Relaxed structures from a DFT study of the reaction O-H* + (O)2HfCl2* → (O)3HfCl* + HCl (later ligand exchange; following O-H* + HfCl4 → O-HfCl3* + HCl and then O-H* + O-HfCl3* → (O)2HfCl2* + HCl; the grafted Hf is bonded to two O and one OH of the surface) on amorphous SiO2 with 4.1 OH per nm²

They can include metastable forms and reference structures, such as a clean host or a free molecule. Learned potentials proposed many of the starting structures, and made any amorphous part.

A slab (ClH9HfO60Si29), relaxed in r2SCAN+rVV10 with the first 34 atoms held:
100
Lattice="12.0481 0 0 -0.1842 12.0409 0 0 0 25" pbc="T T F"
H 6.495 8.504 6
H 1.397 2.37 6.221
H 5.891 4.253 6.189
H 11.44 11.547 6.236
O 0.269 11.59 6.618
O 0.771 2.226 6.933
O 8.161 3.645 7.092
H 10.634 4.226 7.212
Si 6.606 3.958 7.436
Si 6.571 8.685 7.449
Si 0.771 0.764 7.654
O 7.192 10.182 7.744
H 2.94 4.14 7.884
Si 9.444 3.98 8.027
O 5.941 2.668 8.148
O 7.549 7.546 8.092
O 5.076 8.57 8.086
O 2.237 0.405 8.21
O 6.488 5.182 8.481
O 9.145 0.083 8.704
O 11.695 0.874 8.784
O 9.067 5.368 8.81
O 3.884 10.753 8.875
O 9.703 2.679 8.951
Si 7.654 6.183 8.968
Si 7.948 10.878 9
Si 3.326 0.06 9.346
Si 10.2 1.178 9.301
Si 4.285 9.267 9.312
O 8.806 9.659 9.647
O 2.968 8.441 9.835
O 6.863 11.426 10.101
O 5.329 9.28 10.562
O 2.308 11.819 10.685
Si 2.994 4.295 9.324
O 2.967 5.89 9.478
O 4.467 1.172 9.664
Si 5.353 2.531 9.667
O 4.367 3.761 9.977
O 1.794 3.557 10.128
O 7.296 6.464 10.511
Si 2.838 7.027 10.584
O 6.5 2.695 10.813
O 10.373 1.118 10.891
Si 9.154 9.502 11.245
O 1.403 6.797 11.318
O 11.729 3.325 11.545
Si 1.3 3.298 11.649
O 4.121 7.041 11.588
O 10.604 10.052 11.642
O 8.987 7.979 11.732
Si 7.08 11.533 11.712
O 9.034 3.217 11.752
O 7.974 0.907 11.894
Si 10.446 2.403 11.876
Si 4.974 8.398 11.922
Si 7.603 2.464 11.981
Si 7.66 7.075 11.95
Si 1.999 0.269 12.135
O 8.109 10.368 12.123
O 1.923 1.9 12.214
O 0.336 11.747 12.341
O 6.4 7.94 12.526
O 1.764 4.546 12.613
Si 1.221 6.076 12.766
O 5.868 11.459 12.789
O 4.02 9.271 12.887
Si 11.454 10.579 12.908
O 7.991 5.916 13.005
O 10.733 1.808 13.332
O 2.732 11.601 13.268
O 11.775 6.004 13.413
O 0.222 9.267 13.4
O 7.122 2.717 13.515
O 1.979 7.134 13.753
Si 3.362 10.279 13.975
O 10.619 11.29 14.134
Si 1.173 8.41 14.398
O 8.649 0.679 14.457
Si 10.267 0.761 14.463
Si 8.594 5.709 14.485
Si 5.915 11.356 14.451
O 9.407 4.327 14.612
H 7.934 10.458 14.671
Si 7.468 1.77 14.817
O 9.723 6.872 14.803
Si 11.271 6.45 14.901
O 2.287 9.462 14.894
O 7.029 10.299 14.953
O 4.51 10.772 14.971
O 6.2 0.809 15.077
O 0.151 7.68 15.453
O 7.451 5.731 15.629
O 10.691 1.55 15.822
H 6.955 6.535 15.795
O 11.452 5.171 15.977
O 7.988 2.589 16.099
Hf 9.815 3.272 16.226
H 11.929 5.388 16.787
Cl 10.04 3.911 18.485

A slab (ClH9HfO60Si29), relaxed in r2SCAN+rVV10 with the first 34 atoms held:
100
Lattice="12.0481 0 0 -0.1842 12.0409 0 0 0 25" pbc="T T F"
H 6.495 8.504 6
H 1.397 2.37 6.221
H 5.891 4.253 6.189
H 11.44 11.547 6.236
O 0.269 11.59 6.618
O 0.771 2.226 6.933
O 8.161 3.645 7.092
H 10.634 4.226 7.212
Si 6.606 3.958 7.436
Si 6.571 8.685 7.449
Si 0.771 0.764 7.654
O 7.192 10.182 7.744
H 2.94 4.14 7.884
Si 9.444 3.98 8.027
O 5.941 2.668 8.148
O 7.549 7.546 8.092
O 5.076 8.57 8.086
O 2.237 0.405 8.21
O 6.488 5.182 8.481
O 9.145 0.083 8.704
O 11.695 0.874 8.784
O 9.067 5.368 8.81
O 3.884 10.753 8.875
O 9.703 2.679 8.951
Si 7.654 6.183 8.968
Si 7.948 10.878 9
Si 3.326 0.06 9.346
Si 10.2 1.178 9.301
Si 4.285 9.267 9.312
O 8.806 9.659 9.647
O 2.968 8.441 9.835
O 6.863 11.426 10.101
O 5.329 9.28 10.562
O 2.308 11.819 10.685
Si 3.008 4.294 9.33
O 3.007 5.889 9.475
O 4.473 1.167 9.666
Si 5.362 2.524 9.666
O 4.379 3.752 9.985
O 1.81 3.564 10.147
O 7.325 6.389 10.545
Si 2.844 7.024 10.582
O 6.53 2.682 10.797
O 10.391 1.1 10.896
Si 9.179 9.47 11.223
O 1.404 6.784 11.286
O 10.68 9.939 11.523
O 11.746 3.285 11.566
O 4.116 7.054 11.6
Si 1.313 3.294 11.667
O 8.982 7.954 11.704
Si 7.123 11.531 11.708
O 9.083 3.215 11.757
O 8.026 0.904 11.882
Si 10.474 2.365 11.905
Si 7.647 2.461 11.948
Si 4.962 8.416 11.92
Si 7.644 7.076 11.968
Si 1.994 0.259 12.135
O 8.174 10.382 12.111
O 1.931 1.889 12.226
O 0.328 11.725 12.314
O 6.411 8.014 12.465
O 1.723 4.55 12.631
Si 1.181 6.087 12.742
Si 11.5 10.475 12.8
O 5.91 11.508 12.793
O 4.04 9.299 12.903
O 7.9 6.105 13.233
O 11.703 6.113 13.299
O 0.315 9.226 13.339
O 2.708 11.589 13.28
O 10.724 1.796 13.397
O 7.206 2.715 13.488
O 1.998 7.092 13.733
Si 3.361 10.282 13.995
O 10.544 11.121 13.956
Si 10.337 0.595 14.401
Si 1.201 8.355 14.397
O 8.723 0.609 14.498
Si 5.915 11.452 14.45
Si 8.168 6.719 14.743
O 9.704 7.287 14.684
Si 7.616 1.793 14.779
Si 11.128 6.524 14.787
H 7.959 10.711 14.771
O 2.31 9.426 14.908
H 7.08 8.738 15.032
O 7.062 10.406 14.95
O 4.517 10.851 14.96
O 6.305 0.887 15.101
O 7.109 7.788 15.248
O 0.148 7.623 15.409
O 10.902 5.157 15.641
O 11.047 1.023 15.798
O 8.097 5.515 15.823
O 8.287 2.702 15.911
H 11.132 0.375 16.499
Hf 9.348 4.257 16.466
Cl 9.493 4.366 18.787
